Relaxed structures: Fm-3m CoSi2(110) on P63/mmc NiSb(10-10)

1 cell of CoSi2(110) on 1 of NiSb(10-10), with [1-10] along [1-210]; the film is strained by +4.3% and −3.9% in the plane and +0.6% along its normal. The learned potential PET-MAD placed the film on the substrate, for up to three pairs of terminations. DFT then relaxed up to 6 Å on each side of the interface, with the rest of the substrate held and the rest of the film rigid, and the same atoms of each slab alone.

The interface (7 Co, 8 Ni, 8 Sb and 14 Si atoms), relaxed in r2SCAN+rVV10:
37
Lattice="3.9148 0 0 0 5.1015 0 0 0 38.4" pbc="T T F"
Sb 0.001 1.274 6.651
Ni 1.956 0.03 7.812
Ni 1.958 2.518 7.81
Sb 3.914 3.825 8.735
Sb 1.957 1.275 10.011
Ni 0.001 2.559 11.085
Ni 3.914 5.094 11.084
Sb 1.957 3.826 12.205
Sb 0 1.275 13.335
Ni 1.962 2.544 14.461
Ni 1.959 5.092 14.469
Sb 0.014 3.803 15.568
Sb 1.982 1.305 16.729
Ni 0.032 0 17.725
Ni 0.034 2.486 18.051
Sb 2.049 3.897 18.77
Co 2.672 0.897 20.409
Si 0.645 2.208 20.47
Si 0.67 4.916 20.742
Si 2.589 2.198 22.362
Co 0.616 3.472 22.36
Si 2.585 4.744 22.426
Co 2.582 0.929 24.256
Si 0.625 2.186 24.272
Si 0.626 4.763 24.29
Si 2.583 2.215 26.161
Co 0.625 3.474 26.162
Si 2.581 4.732 26.161
Si 0.625 2.178 28.022
Si 0.625 4.774 28.021
Co 2.581 0.924 28.071
Co 0.622 3.476 29.89
Si 2.58 2.215 29.959
Si 2.58 4.74 29.959
Co 2.573 0.926 31.798
Si 0.617 2.168 31.752
Si 0.616 4.784 31.755

The slab of P63/mmc NiSb(10-10) alone (8 Ni and 8 Sb atoms), relaxed in r2SCAN+rVV10:
16
Lattice="3.9148 0 0 0 5.1015 0 0 0 25.6" pbc="T T F"
Sb 0.001 1.274 6.684
Ni 1.956 0.03 7.844
Ni 1.958 2.518 7.843
Sb 3.914 3.825 8.767
Sb 1.957 1.275 10.043
Ni 0.001 2.559 11.117
Ni 3.914 5.094 11.116
Sb 1.957 3.826 12.237
Sb 0 1.275 13.367
Ni 1.957 0.007 14.494
Ni 1.958 2.544 14.494
Sb 0 3.826 15.565
Sb 1.958 1.276 16.859
Ni 0 2.583 17.782
Ni 0 5.069 17.781
Sb 1.958 3.826 18.94

The strained slab of Fm-3m CoSi2(110) alone (7 Co and 14 Si atoms), relaxed in r2SCAN+rVV10:
21
Lattice="3.9148 0 0 0 5.1015 0 0 0 25.6" pbc="T T F"
Co 2.633 0.891 7.105
Si 0.675 2.154 7.191
Si 0.675 4.729 7.191
Si 2.633 2.167 8.991
Co 0.676 3.442 9.05
Si 2.633 4.716 8.991
Co 2.633 0.891 10.89
Si 0.676 2.143 10.925
Si 0.676 4.74 10.925
Si 2.634 2.183 12.799
Co 0.676 3.441 12.8
Si 2.632 4.7 12.799
Co 2.632 0.891 14.709
Si 0.676 2.146 14.66
Si 0.676 4.741 14.659
Co 0.673 3.444 16.528
Si 2.631 2.182 16.597
Si 2.631 4.707 16.597
Co 2.624 0.894 18.436
Si 0.668 2.136 18.39
Si 0.667 4.751 18.393
